Relaxed point defects in BiSc3S6 (P21/m)

Each is one defect in a periodic cell, named by the atoms that it adds and removes. Nearby atoms may have rearranged, and its site needn't be the most stable one. Unless it was free, the lattice is the bulk crystal's, which may come from another functional.

Br in place of one S atom (Bi6BrS35Sc18, charge -1), loosely relaxed in r2SCAN:
60
Lattice="-10.748 0 -0.0023 3.6584 0 -10.2491 0 -11.4401 0" pbc="T T T"
Sc -3.537 -8.45 -10.192
S -5.302 -6.505 -10.228
Sc -3.573 -0.987 -10.189
Sc -3.489 -4.741 -10.141
S 2.269 -8.519 -9.987
S 2.315 -4.828 -9.955
S 2.244 -0.963 -9.976
S -2.387 -10.454 -9.09
S -2.233 -6.626 -8.998
S -2.29 -2.808 -9.026
Bi -7.223 -2.857 -8.371
Bi -7.363 -6.696 -8.258
Bi -7.592 -10.519 -8.163
S -4.915 -8.544 -7.854
S -4.933 -0.945 -7.861
S 0.519 -10.507 -7.806
S 0.63 -6.704 -7.751
S -4.9 -4.644 -7.782
S 0.643 -2.878 -7.765
Sc -3.596 -10.467 -6.806
Sc -3.567 -6.644 -6.784
Sc -3.528 -2.803 -6.769
Sc 0.411 -4.759 -6.102
S -7.781 -8.635 -6.011
Sc 0.376 -8.628 -6.03
S -7.759 -4.767 -6.008
Sc 0.412 -0.995 -6.038
S -7.755 -0.944 -6.026
S -2.187 -8.574 -5.696
S -2.149 -4.744 -5.688
S -2.163 -0.9 -5.679
S -5.016 -10.495 -4.575
S -4.965 -6.648 -4.582
S 0.637 -6.682 -4.472
S -4.951 -2.838 -4.539
S 0.608 -10.573 -4.347
Sc -7.518 -6.678 -4.252
Sc -7.52 -2.897 -4.251
S 0.654 -2.868 -4.31
Sc -7.605 -10.483 -4.202
Sc -3.626 -8.624 -3.496
Sc -3.558 -4.725 -3.496
Sc -3.582 -0.917 -3.459
S -7.609 -4.808 -2.554
S -7.703 -0.986 -2.562
S -7.774 -8.516 -2.546
S -2.267 -10.504 -2.369
S -2.332 -6.703 -2.435
S -2.173 -2.807 -2.363
Bi 0.014 -8.129 -2.195
Bi 0.208 -1.231 -2.126
Bi 0.413 -5.231 -1.842
S -4.804 -8.537 -1.183
S -4.693 -4.727 -1.157
S -4.804 -0.962 -1.175
Br -9.282 -10.448 -0.338
S -9.213 -2.768 -0.304
Sc -3.596 -10.477 -0.136
Sc -3.513 -6.673 -0.038
Sc -3.5 -2.806 -0.044

Br in place of one S atom (Bi6BrS35Sc18, atomic moments summing to 0.7 μB), relaxed in r2SCAN:
60
Lattice="-10.748 0 -0.0023 3.6584 0 -10.2491 0 -11.4401 0" pbc="T T T"
Sc -3.519 -8.486 -10.203
Sc -3.519 -4.773 -10.165
Sc -3.546 -1.006 -10.206
S 2.242 -8.54 -9.963
S 2.282 -4.801 -9.951
S 2.228 -0.955 -9.962
S -2.378 -10.478 -9.101
S -2.308 -2.849 -9.056
S -2.265 -6.639 -9.027
Bi -7.355 -6.688 -8.273
Bi -7.3 -2.861 -8.34
Bi -7.605 -10.51 -8.145
S -4.919 -8.541 -7.881
S -4.935 -0.967 -7.899
S 0.511 -10.495 -7.769
S -4.918 -4.701 -7.847
S 0.617 -6.687 -7.733
S 0.616 -2.86 -7.741
Sc -3.602 -10.473 -6.821
Sc -3.566 -6.655 -6.792
Sc -3.548 -2.826 -6.793
Sc 0.413 -4.758 -6.078
S -7.77 -8.616 -6.001
Sc 0.384 -8.591 -6.016
S -7.753 -4.764 -5.993
Sc 0.399 -0.977 -6.016
S -7.76 -0.936 -6.007
S -2.179 -8.581 -5.709
S -2.149 -4.749 -5.706
S -2.169 -0.916 -5.702
S -4.986 -10.486 -4.572
S -4.941 -6.647 -4.561
S -4.938 -2.844 -4.547
S 0.652 -6.668 -4.374
S 0.622 -10.525 -4.306
Sc -7.5 -6.687 -4.25
S 0.656 -2.864 -4.281
Sc -7.569 -10.481 -4.193
Sc -7.506 -2.877 -4.247
Sc -3.59 -8.606 -3.493
Sc -3.533 -4.731 -3.498
Sc -3.565 -0.917 -3.474
S -7.735 -8.535 -2.541
S -7.627 -4.791 -2.539
S -7.707 -0.981 -2.547
S -2.216 -10.486 -2.366
S -2.239 -6.694 -2.402
S -2.15 -2.81 -2.359
Bi 0.067 -8.243 -2.137
Bi 0.173 -1.157 -2.126
Bi 0.409 -5.003 -1.883
S -4.778 -8.537 -1.191
S -4.693 -4.74 -1.181
S -4.776 -0.955 -1.184
Br -9.296 -10.459 -0.328
S -9.296 -2.835 -0.336
Sc -3.578 -10.465 -0.114
S -9.1 -6.588 -0.119
Sc -3.511 -6.665 -0.04
Sc -3.508 -2.82 -0.044

Br in place of one S atom (Bi16BrS95Sc48, charge +1), relaxed in r2SCAN:
160
Lattice="-7.0897 7.6267 -10.2515 -7.0897 -7.6267 -10.2515 -14.4064 7.6267 10.2468" pbc="T T T"
Bi -14.493 0.955 -18.531
Sc -17.442 2.84 -16.285
S -14.857 2.851 -16.24
S -12.031 -2.862 -14.791
S -12.036 0.953 -14.789
S -17.213 0.953 -14.521
Sc -14.621 0.952 -14.476
Sc -10.621 -0.954 -13.714
Sc -10.621 2.86 -13.714
S -14.811 -0.964 -12.782
S -14.81 2.871 -12.781
S -9.251 -2.86 -12.597
S -9.264 0.953 -12.592
S -19.994 4.738 -12.597
S -9.251 4.767 -12.597
Bi -17.681 3.028 -12.381
S -11.848 -0.967 -11.43
S -11.848 2.874 -11.43
S -22.576 6.656 -11.434
S -11.847 6.674 -11.436
S -16.446 4.761 -10.588
Br -16.397 0.952 -10.549
Sc -10.623 -2.87 -10.302
Sc -10.649 0.954 -10.307
Sc -21.381 4.749 -10.275
Sc -10.622 4.777 -10.302
Sc -14.272 -1.019 -10.207
Sc -14.271 2.918 -10.204
Sc -25.065 6.669 -10.21
Sc -14.318 6.682 -10.214
S -8.53 -4.765 -9.941
S -8.534 -0.952 -9.938
S -19.297 2.854 -9.946
S -8.535 2.859 -9.938
S -19.28 6.674 -9.944
S -8.53 6.672 -9.941
S -13.087 -2.9 -9.071
S -13.12 0.95 -9.099
S -23.857 4.764 -9.08
S -13.087 4.802 -9.07
Bi -7.413 -2.856 -8.276
Bi -7.412 0.955 -8.288
Bi -18.143 4.761 -8.319
Bi -7.414 4.765 -8.275
Bi -18.201 8.583 -8.25
Bi -18.388 0.958 -8.113
S -15.691 -0.984 -7.91
S -15.69 2.887 -7.909
S -26.456 6.675 -7.919
S -15.707 6.673 -7.924
S -10.179 -2.859 -7.717
S -10.193 0.953 -7.726
S -20.926 4.762 -7.708
S -10.179 4.765 -7.717
S -20.94 8.58 -7.724
S -10.182 8.58 -7.74
Sc -14.343 -2.862 -6.803
Sc -14.354 0.95 -6.825
Sc -25.092 4.772 -6.808
Sc -14.343 4.767 -6.804
Sc -25.09 8.58 -6.805
Sc -14.343 8.578 -6.812
S -7.776 -0.963 -5.986
Sc -10.361 -0.94 -6.026
S -18.526 2.848 -5.984
Sc -10.361 2.846 -6.025
Sc -21.123 2.891 -5.97
S -7.776 2.87 -5.986
Sc -21.098 6.675 -6.007
S -18.512 6.673 -5.992
Sc -10.352 6.693 -6.033
S -7.768 6.682 -5.989
Sc -21.099 10.486 -6.007
S -18.513 10.488 -5.993
S -12.93 -0.95 -5.721
S -12.93 2.854 -5.722
S -23.679 6.674 -5.724
S -12.932 6.679 -5.713
S -23.68 10.487 -5.724
S -12.932 10.48 -5.713
S -15.716 8.581 -4.561
S -15.694 -2.854 -4.538
S -4.942 -2.859 -4.539
S -15.69 0.952 -4.54
S -4.945 0.953 -4.538
S -15.693 4.76 -4.538
S -10.11 -2.869 -4.27
S -20.86 0.954 -4.258
S -10.11 0.953 -4.273
Sc -7.52 0.955 -4.258
S -20.856 4.775 -4.255
S -10.109 4.776 -4.27
S -20.872 8.581 -4.266
Sc -18.294 8.583 -4.251
Sc -7.507 -2.874 -4.242
Sc -18.278 0.953 -4.211
Sc -18.271 4.783 -4.237
Sc -7.506 4.783 -4.241
Sc -3.53 -0.953 -3.455
Sc -14.279 -0.943 -3.473
Sc -14.279 2.848 -3.474
Sc -3.529 2.859 -3.456
Sc -14.316 6.692 -3.476
Sc -14.315 10.471 -3.476
S -18.435 -0.965 -2.531
S -7.689 -0.949 -2.538
S -18.435 2.872 -2.532
S -7.69 2.858 -2.537
S -18.446 6.679 -2.535
S -18.447 10.484 -2.536
S -12.912 0.953 -2.353
S -12.934 8.58 -2.363
S -2.161 0.953 -2.346
S -12.906 4.796 -2.345
Bi -10.601 6.501 -2.127
Bi -10.433 -0.908 -1.954
Bi -10.434 2.812 -1.955
Bi -21.213 2.86 -1.954
Bi -21.216 6.674 -1.961
Bi -21.216 10.484 -1.961
S -15.487 2.879 -1.183
S -4.759 2.859 -1.186
S -15.52 6.669 -1.184
S -15.52 10.494 -1.185
S -20.089 0.953 -0.311
S -9.342 0.953 -0.293
S -20.091 4.77 -0.308
S -9.358 4.772 -0.337
S -20.094 8.58 -0.307
S -20.092 12.39 -0.308
Sc -14.298 0.955 -0.059
Sc -3.544 0.954 -0.065
Sc -14.314 8.582 -0.077
Sc -7.228 2.846 0.038
Sc -17.977 2.864 0.042
Sc -14.292 4.787 -0.022
Sc -17.987 6.671 0.042
Sc -17.987 10.489 0.043
S -12.192 2.861 0.307
S -12.209 6.681 0.306
S -16.767 0.954 1.16
S -6.017 0.951 1.168
S -16.768 4.77 1.172
S -16.78 8.581 1.168
Bi -11.052 4.778 1.933
S -19.366 2.859 2.332
S -8.618 2.858 2.327
S -19.373 6.672 2.337
S -19.373 10.489 2.338
S -13.836 4.773 2.544
S -13.919 8.581 2.543
Sc -18.003 4.764 3.444
Sc -18.013 8.58 3.446
Sc -14.033 6.646 4.281
S -11.437 6.686 4.266
S -16.597 6.675 4.527
S -16.597 10.486 4.526
S -13.768 4.759 5.996
Sc -11.184 4.753 6.012
Bi -14.123 6.671 8.297

Br in place of one S atom (Bi6BrS35Sc18, charge +1), loosely relaxed in HSE06:
60
Lattice="-10.748 0 -0.0023 3.6584 0 -10.2491 0 -11.4401 0" pbc="T T T"
Sc -3.494 -8.532 -10.201
Sc -3.533 -4.781 -10.197
Sc -3.498 -1.028 -10.205
S 2.239 -8.586 -9.934
S 2.26 -4.767 -9.931
S 2.236 -0.949 -9.936
S -2.355 -10.497 -9.105
S -2.303 -6.652 -9.075
S -2.305 -2.901 -9.077
Bi -7.382 -6.675 -8.301
Bi -7.382 -2.842 -8.303
Bi -7.624 -10.475 -8.112
S -4.918 -8.547 -7.927
S -4.933 -4.772 -7.94
S -4.918 -0.996 -7.927
S 0.517 -10.486 -7.73
S 0.611 -6.676 -7.71
S 0.611 -2.851 -7.709
Sc -3.604 -10.49 -6.83
Sc -3.567 -6.677 -6.812
Sc -3.568 -2.863 -6.811
S -7.768 -8.604 -5.981
Sc 0.393 -8.566 -5.996
S -7.754 -4.77 -5.968
Sc 0.417 -4.764 -6.037
Sc 0.393 -0.961 -5.991
S -7.768 -0.935 -5.979
S -2.173 -8.593 -5.715
S -2.153 -4.77 -5.719
S -2.175 -0.947 -5.714
S -4.946 -10.486 -4.552
S -4.906 -6.66 -4.538
S -4.906 -2.875 -4.537
S 0.636 -10.484 -4.26
S 0.67 -6.681 -4.256
S 0.668 -2.853 -4.256
Sc -7.53 -10.491 -4.186
Sc -7.484 -6.676 -4.231
Sc -7.485 -2.864 -4.231
Sc -3.542 -8.599 -3.476
Sc -3.488 -4.769 -3.479
Sc -3.544 -0.935 -3.476
S -7.721 -8.562 -2.522
S -7.662 -4.77 -2.52
S -7.722 -0.977 -2.523
S -2.16 -10.486 -2.35
S -2.119 -6.711 -2.334
S -2.12 -2.823 -2.335
Bi 0.182 -8.413 -2.102
Bi 0.166 -1.125 -2.1
Bi 0.369 -4.772 -1.896
S -4.745 -8.557 -1.186
S -4.678 -4.761 -1.188
S -4.746 -0.963 -1.184
Br -9.299 -10.489 -0.301
S -9.342 -6.685 -0.321
S -9.345 -2.849 -0.324
Sc -3.547 -10.475 -0.092
Sc -3.499 -6.675 -0.041
Sc -3.502 -2.838 -0.038

Br in place of one S atom (Bi6BrS35Sc18, atomic moments summing to 0.7 μB), loosely relaxed in HSE06:
60
Lattice="-10.748 0 -0.0023 3.6584 0 -10.2491 0 -11.4401 0" pbc="T T T"
Sc -3.522 -8.489 -10.2
Sc -3.524 -4.769 -10.157
Sc -3.551 -1.007 -10.193
S 2.272 -8.533 -9.957
S 2.256 -0.957 -9.961
S 2.303 -4.806 -9.942
S -2.375 -10.474 -9.109
S -2.301 -2.853 -9.06
S -2.266 -6.639 -9.038
Bi -7.3 -2.853 -8.35
Bi -7.373 -6.682 -8.263
Bi -7.609 -10.523 -8.143
S -4.921 -8.534 -7.897
S -4.92 -4.702 -7.859
S -4.934 -0.971 -7.907
S 0.523 -10.49 -7.783
S 0.625 -6.69 -7.732
S 0.637 -2.858 -7.749
Sc -3.607 -10.474 -6.829
Sc -3.567 -6.652 -6.799
Sc -3.555 -2.83 -6.797
Sc 0.417 -4.753 -6.079
S -7.78 -8.621 -6.004
Sc 0.382 -8.599 -6.014
S -7.758 -4.757 -5.989
Sc 0.408 -0.971 -6.018
S -7.762 -0.937 -6.011
S -2.188 -8.581 -5.713
S -2.15 -4.749 -5.705
S -2.172 -0.919 -5.704
S -4.987 -10.485 -4.568
S -4.935 -6.649 -4.561
S -4.933 -2.851 -4.536
S 0.65 -6.67 -4.378
S 0.611 -10.529 -4.311
Sc -7.504 -6.684 -4.256
S 0.657 -2.857 -4.284
Sc -7.587 -10.485 -4.196
Sc -7.513 -2.871 -4.247
Sc -3.589 -8.609 -3.488
Sc -3.525 -4.738 -3.49
Sc -3.564 -0.917 -3.466
S -7.756 -8.528 -2.54
S -7.641 -4.793 -2.536
S -7.73 -0.983 -2.536
S -2.219 -10.487 -2.358
S -2.234 -6.702 -2.385
S -2.151 -2.811 -2.349
Bi 0.074 -8.229 -2.147
Bi 0.183 -1.181 -2.128
Bi 0.428 -4.994 -1.872
S -4.777 -8.539 -1.182
S -4.687 -4.738 -1.17
S -4.787 -0.958 -1.185
Br -9.3 -10.464 -0.336
S -9.308 -2.825 -0.337
Sc -3.574 -10.476 -0.128
S -9.109 -6.576 -0.105
Sc -3.501 -2.807 -0.05
Sc -3.506 -6.667 -0.039

Br in place of one S atom (Bi6BrS35Sc18, charge -1), loosely relaxed in HSE06:
60
Lattice="-10.748 0 -0.0023 3.6584 0 -10.2491 0 -11.4401 0" pbc="T T T"
Sc -3.545 -8.458 -10.187
S -5.299 -6.491 -10.21
Sc -3.58 -0.975 -10.171
Sc -3.49 -4.735 -10.125
S 2.289 -8.509 -9.981
S 2.268 -0.97 -9.973
S 2.334 -4.836 -9.945
S -2.378 -10.448 -9.09
S -2.232 -6.631 -9.007
S -2.284 -2.799 -9.029
Bi -7.214 -2.857 -8.383
Bi -7.382 -6.701 -8.263
Bi -7.6 -10.53 -8.162
S -4.916 -8.538 -7.864
S -4.936 -0.945 -7.86
S 0.528 -10.508 -7.82
S 0.637 -6.705 -7.756
S -4.899 -4.633 -7.783
S 0.659 -2.878 -7.769
Sc -3.599 -10.462 -6.813
Sc -3.57 -6.641 -6.792
Sc -3.527 -2.799 -6.77
Sc 0.415 -4.758 -6.105
S -7.787 -8.64 -6.015
Sc 0.376 -8.636 -6.038
S -7.761 -4.769 -6.001
Sc 0.423 -0.992 -6.042
S -7.752 -0.941 -6.029
S -2.193 -8.572 -5.697
S -2.15 -4.744 -5.685
S -2.162 -0.896 -5.681
S -5.018 -10.495 -4.577
S -4.967 -6.648 -4.586
S 0.629 -6.692 -4.478
S -4.947 -2.84 -4.533
S 0.599 -10.573 -4.358
Sc -7.527 -6.68 -4.25
S 0.654 -2.864 -4.312
Sc -7.62 -10.484 -4.205
Sc -7.525 -2.9 -4.25
Sc -3.637 -8.625 -3.494
Sc -3.558 -4.729 -3.49
Sc -3.581 -0.915 -3.453
S -7.72 -0.992 -2.553
S -7.793 -8.517 -2.543
S -7.608 -4.811 -2.547
S -2.279 -10.498 -2.365
S -2.333 -6.714 -2.426
S -2.172 -2.807 -2.353
Bi 0.004 -8.133 -2.221
Bi 0.225 -1.256 -2.134
Bi 0.441 -5.245 -1.818
S -4.812 -8.533 -1.179
S -4.812 -0.96 -1.173
S -4.685 -4.724 -1.147
Br -9.283 -10.454 -0.34
S -9.214 -2.746 -0.306
Sc -3.599 -10.474 -0.15
Sc -3.511 -6.676 -0.04
Sc -3.496 -2.793 -0.047

Cl in place of one S atom (Bi6ClS35Sc18, charge -1), loosely relaxed in r2SCAN:
60
Lattice="-10.748 0 -0.0023 3.6584 0 -10.2491 0 -11.4401 0" pbc="T T T"
Cl -5.173 -10.48 -10.191
Sc -3.633 -4.767 -10.175
Sc -3.482 -8.551 -10.134
Sc -3.495 -0.988 -10.135
S 2.322 -8.658 -9.952
S 2.279 -4.769 -9.954
S 2.307 -0.887 -9.959
S -2.242 -10.488 -8.979
S -2.323 -6.626 -9.027
S -2.324 -2.902 -9.028
Bi -7.232 -6.684 -8.381
Bi -7.244 -2.864 -8.379
Bi -7.56 -10.493 -8.096
S -4.898 -8.509 -7.806
S 0.633 -6.693 -7.779
S -4.946 -4.762 -7.849
S 0.626 -2.85 -7.776
S -4.9 -1.018 -7.807
S 0.585 -10.492 -7.719
Sc -3.581 -10.487 -6.763
Sc -3.543 -2.883 -6.752
Sc -3.543 -6.647 -6.75
Sc 0.464 -4.774 -6.069
S -7.761 -8.591 -5.975
Sc 0.403 -8.483 -6.024
S -7.717 -4.772 -5.997
Sc 0.401 -1.059 -6.019
S -7.764 -0.953 -5.968
S -2.165 -8.577 -5.67
S -2.146 -4.765 -5.67
S -2.165 -0.955 -5.669
S -4.96 -10.483 -4.536
S -4.969 -6.662 -4.528
S -4.971 -2.865 -4.528
S 0.625 -10.489 -4.42
S 0.635 -6.618 -4.321
S 0.635 -2.925 -4.321
Sc -7.519 -10.491 -4.192
Sc -7.565 -6.677 -4.237
Sc -7.566 -2.87 -4.238
Sc -3.569 -8.524 -3.462
Sc -3.574 -1.003 -3.461
Sc -3.546 -4.762 -3.423
S -7.738 -8.619 -2.5
S -7.666 -4.773 -2.535
S -7.738 -0.922 -2.498
S -2.269 -10.483 -2.398
S -2.215 -6.642 -2.34
S -2.213 -2.879 -2.343
Bi 0.178 -8.999 -2.077
Bi 0.181 -0.572 -2.079
Bi 0.343 -4.778 -1.954
S -4.751 -8.571 -1.145
S -4.786 -4.751 -1.149
S -4.755 -0.937 -1.147
S -9.253 -6.665 -0.315
S -9.26 -2.858 -0.316
Sc -3.534 -6.638 -0.066
Sc -3.526 -2.859 -0.067
Sc -3.517 -10.475 -0.026

Cl in place of one S atom (Bi16ClS95Sc48, charge +1), relaxed in r2SCAN:
160
Lattice="-7.0897 7.6267 -10.2515 -7.0897 -7.6267 -10.2515 -14.4064 7.6267 10.2468" pbc="T T T"
Bi -14.493 0.953 -18.531
Sc -17.442 2.84 -16.279
S -14.857 2.853 -16.235
S -12.03 -2.862 -14.785
S -12.036 0.952 -14.785
S -17.212 0.953 -14.519
Sc -14.621 0.952 -14.479
Sc -10.621 -0.953 -13.706
Sc -10.62 2.858 -13.707
S -14.814 -0.952 -12.771
S -14.814 2.859 -12.772
S -9.251 -2.86 -12.592
S -9.261 0.952 -12.588
S -19.984 4.732 -12.591
S -9.251 4.765 -12.591
Bi -17.656 3.01 -12.358
S -11.854 -0.963 -11.428
S -11.855 2.868 -11.429
S -22.575 6.656 -11.432
S -11.846 6.671 -11.429
Cl -16.352 0.955 -10.567
S -16.446 4.759 -10.582
Sc -10.628 -2.864 -10.3
Sc -10.65 0.953 -10.306
Sc -21.378 4.753 -10.277
Sc -10.627 4.768 -10.299
Sc -14.309 -0.989 -10.202
Sc -14.308 2.894 -10.201
Sc -25.066 6.668 -10.206
Sc -14.314 6.676 -10.21
S -8.53 -4.766 -9.937
S -8.533 -0.953 -9.935
S -19.269 2.838 -9.944
S -8.534 2.858 -9.935
S -19.28 6.672 -9.941
S -8.529 6.671 -9.936
S -13.102 -2.876 -9.076
S -13.127 0.952 -9.095
S -23.855 4.764 -9.076
S -13.101 4.78 -9.075
Bi -7.415 -2.858 -8.273
Bi -7.413 0.954 -8.285
Bi -18.144 4.761 -8.309
Bi -7.415 4.764 -8.272
Bi -18.197 8.582 -8.247
Bi -18.33 0.957 -8.136
S -15.704 -0.97 -7.915
S -15.703 2.874 -7.913
S -26.455 6.674 -7.915
S -15.707 6.671 -7.922
S -10.183 -2.859 -7.713
S -10.195 0.952 -7.719
S -20.923 4.758 -7.711
S -10.183 4.764 -7.712
S -20.938 8.579 -7.721
S -10.181 8.579 -7.734
Sc -14.346 -2.86 -6.805
Sc -14.354 0.951 -6.819
Sc -25.091 4.77 -6.803
Sc -14.346 4.765 -6.805
Sc -25.088 8.579 -6.801
Sc -14.342 8.578 -6.81
S -7.776 -0.966 -5.978
Sc -10.359 -0.943 -6.02
S -18.519 2.848 -5.982
Sc -10.358 2.847 -6.019
Sc -21.115 2.883 -5.974
S -7.776 2.872 -5.978
Sc -21.097 6.672 -6.004
S -18.511 6.672 -5.989
Sc -10.352 6.692 -6.027
S -7.767 6.679 -5.983
Sc -21.097 10.487 -6.005
S -18.511 10.487 -5.989
S -12.93 -0.952 -5.72
S -12.931 2.856 -5.72
S -23.678 6.673 -5.72
S -12.933 6.675 -5.715
S -23.678 10.487 -5.721
S -12.934 10.484 -5.716
S -15.712 8.58 -4.556
S -15.691 -2.854 -4.535
S -4.941 -2.861 -4.533
S -15.686 0.952 -4.533
S -4.943 0.952 -4.532
S -15.689 4.759 -4.535
S -10.109 -2.878 -4.256
S -20.858 0.953 -4.255
S -10.108 0.952 -4.267
Sc -7.518 0.954 -4.251
S -20.853 4.771 -4.255
S -10.108 4.784 -4.256
S -20.869 8.58 -4.263
Sc -7.508 -2.877 -4.235
Sc -18.275 0.952 -4.212
Sc -18.268 4.78 -4.235
Sc -7.507 4.785 -4.233
Sc -18.29 8.581 -4.246
Sc -3.529 -0.955 -3.451
Sc -14.275 -0.947 -3.468
Sc -14.275 2.85 -3.468
Sc -3.527 2.859 -3.451
Sc -14.31 6.691 -3.471
Sc -14.309 10.469 -3.471
S -18.434 -0.964 -2.528
S -7.688 -0.953 -2.532
S -18.433 2.869 -2.529
S -7.689 2.859 -2.531
S -18.441 6.677 -2.531
S -18.442 10.484 -2.531
S -12.928 8.58 -2.361
S -12.91 0.953 -2.348
S -2.161 0.952 -2.341
S -12.895 4.801 -2.338
Bi -10.574 6.518 -2.104
Bi -21.21 2.86 -1.952
Bi -21.211 6.673 -1.958
Bi -21.211 10.484 -1.958
Bi -10.435 -0.909 -1.949
Bi -10.436 2.811 -1.95
S -15.485 2.878 -1.18
S -4.757 2.86 -1.178
S -15.511 6.67 -1.177
S -15.511 10.491 -1.178
S -20.089 0.952 -0.308
S -9.342 0.952 -0.29
S -20.09 4.769 -0.304
S -9.358 4.773 -0.331
S -20.091 8.579 -0.303
S -20.09 12.389 -0.304
Sc -14.296 0.954 -0.054
Sc -3.543 0.953 -0.058
Sc -14.299 8.582 -0.07
Sc -17.977 2.863 0.046
Sc -7.225 2.853 0.042
Sc -14.288 4.782 -0.024
Sc -17.981 6.671 0.047
Sc -17.982 10.487 0.049
S -12.191 2.861 0.311
S -12.179 6.696 0.308
S -16.766 0.953 1.163
S -6.018 0.951 1.17
S -16.766 4.768 1.176
S -16.77 8.58 1.175
Bi -11.054 4.777 1.943
S -19.365 2.858 2.337
S -8.617 2.86 2.33
S -19.37 6.672 2.341
S -19.37 10.487 2.342
S -13.833 4.776 2.542
S -13.88 8.58 2.539
Sc -18.002 4.763 3.448
Sc -18.009 8.579 3.45
Sc -14.025 6.652 4.278
S -11.429 6.686 4.268
S -16.592 6.674 4.531
S -16.592 10.485 4.53
S -13.765 4.762 5.996
Sc -11.181 4.754 6.014
Bi -14.122 6.67 8.299

Cl in place of one S atom (Bi16ClS95Sc48, atomic moments summing to 0.7 μB), relaxed in r2SCAN:
160
Lattice="-7.0897 7.6267 -10.2515 -7.0897 -7.6267 -10.2515 -14.4064 7.6267 10.2468" pbc="T T T"
Bi -14.504 0.951 -18.53
Sc -17.434 2.879 -16.296
S -14.846 2.853 -16.246
S -12.023 -2.858 -14.78
S -12.019 0.95 -14.784
S -17.197 0.949 -14.597
Sc -14.595 0.951 -14.485
Sc -10.605 -0.956 -13.705
Sc -10.605 2.858 -13.705
S -14.81 -0.927 -12.768
S -14.815 2.824 -12.769
S -9.236 -2.86 -12.594
S -9.242 0.951 -12.59
S -20.006 4.76 -12.59
S -9.237 4.762 -12.594
Bi -17.659 2.692 -12.342
S -11.837 -0.956 -11.422
S -11.838 2.859 -11.422
S -22.582 6.669 -11.414
S -11.839 6.669 -11.429
S -16.404 4.72 -10.583
Cl -16.081 0.942 -10.35
Sc -10.616 -2.864 -10.305
Sc -10.617 0.952 -10.287
Sc -21.363 4.767 -10.292
Sc -10.616 4.767 -10.305
Sc -14.262 -0.974 -10.167
Sc -14.264 2.873 -10.17
Sc -25.054 6.668 -10.199
Sc -14.33 6.657 -10.204
S -19.226 2.805 -9.952
S -8.513 -4.764 -9.942
S -8.509 -0.949 -9.941
S -8.509 2.852 -9.94
S -19.25 6.656 -9.944
S -8.513 6.665 -9.941
S -13.074 -2.892 -9.062
S -23.843 4.763 -9.073
S -13.073 4.79 -9.062
S -13.042 0.951 -9.032
Bi -7.401 -2.854 -8.276
Bi -7.4 0.951 -8.264
Bi -18.071 4.75 -8.345
Bi -7.399 4.758 -8.276
Bi -18.147 8.578 -8.287
Bi -18.31 0.956 -8.106
S -15.662 -0.995 -7.852
S -15.661 2.896 -7.856
S -26.441 6.671 -7.911
S -15.696 6.666 -7.907
S -10.16 -2.842 -7.732
S -10.141 0.952 -7.715
S -20.895 4.747 -7.722
S -10.16 4.743 -7.731
S -20.912 8.577 -7.732
S -10.177 8.578 -7.744
Sc -14.307 -2.863 -6.785
Sc -14.322 0.952 -6.778
Sc -25.077 4.771 -6.798
Sc -14.307 4.765 -6.786
Sc -25.075 8.578 -6.8
Sc -14.332 8.577 -6.805
S -7.739 -0.962 -5.98
Sc -10.326 -0.946 -5.997
S -18.505 2.849 -5.972
Sc -10.325 2.847 -5.996
Sc -21.095 2.888 -5.978
S -7.739 2.863 -5.978
Sc -10.344 6.65 -6.048
Sc -21.074 6.666 -6.024
S -18.494 6.664 -5.999
S -7.756 6.674 -5.994
Sc -21.075 10.489 -6.023
S -18.494 10.489 -5.998
S -12.903 -0.952 -5.695
S -12.902 2.856 -5.695
S -23.66 6.673 -5.719
S -12.914 6.684 -5.707
S -23.66 10.483 -5.719
S -12.914 10.472 -5.708
S -15.701 8.581 -4.555
S -4.935 -2.868 -4.53
S -15.685 -2.849 -4.536
S -15.678 0.955 -4.517
S -4.926 0.95 -4.531
S -15.682 4.753 -4.536
S -10.098 -2.86 -4.282
S -20.846 0.95 -4.256
S -10.088 0.95 -4.253
S -20.84 4.774 -4.26
S -10.095 4.766 -4.278
S -20.853 8.578 -4.276
Sc -18.273 8.577 -4.263
Sc -7.524 -2.887 -4.231
Sc -18.258 0.949 -4.211
Sc -7.508 0.949 -4.244
Sc -18.256 4.783 -4.24
Sc -7.519 4.786 -4.23
Sc -14.305 6.661 -3.478
Sc -14.303 10.501 -3.476
Sc -3.52 -0.96 -3.448
Sc -14.26 -0.944 -3.44
Sc -14.256 2.85 -3.439
Sc -3.518 2.859 -3.448
S -18.421 -0.971 -2.526
S -7.672 -0.967 -2.533
S -18.42 2.871 -2.526
S -7.672 2.864 -2.531
S -18.421 6.679 -2.534
S -18.422 10.478 -2.535
S -12.955 8.581 -2.379
S -12.897 0.953 -2.333
S -2.151 0.95 -2.34
S -12.911 4.782 -2.338
Bi -10.553 6.77 -2.083
Bi -10.417 -1.023 -1.955
Bi -21.187 2.857 -1.958
Bi -10.417 2.881 -1.955
Bi -21.186 6.679 -1.964
Bi -21.189 10.474 -1.963
S -15.49 2.868 -1.162
S -4.749 2.86 -1.178
S -15.495 6.675 -1.171
S -15.495 10.489 -1.17
S -9.33 0.947 -0.315
S -20.076 0.951 -0.31
S -20.073 4.77 -0.308
S -9.321 4.806 -0.334
S -20.068 8.578 -0.305
S -20.073 12.385 -0.308
Sc -14.282 0.954 -0.054
Sc -3.54 0.952 -0.061
Sc -14.282 8.583 -0.054
Sc -7.239 2.862 0.05
Sc -14.274 4.773 -0.04
Sc -17.963 6.672 0.048
Sc -17.965 10.486 0.048
Sc -17.966 2.863 0.053
S -12.163 2.871 0.306
S -12.135 6.724 0.302
S -6.023 0.948 1.166
S -16.757 0.953 1.175
S -16.753 4.768 1.178
S -16.749 8.58 1.18
Bi -10.985 4.775 1.91
S -19.352 2.858 2.34
S -8.606 2.862 2.343
S -19.347 6.67 2.341
S -19.348 10.486 2.341
S -13.806 4.781 2.528
S -13.862 8.576 2.546
Sc -17.988 4.758 3.454
Sc -17.991 8.578 3.453
Sc -14.007 6.639 4.275
S -11.416 6.68 4.277
S -16.577 6.671 4.534
S -16.576 10.485 4.534
Sc -11.169 4.746 6.008
S -13.753 4.753 5.993
Bi -14.099 6.67 8.293
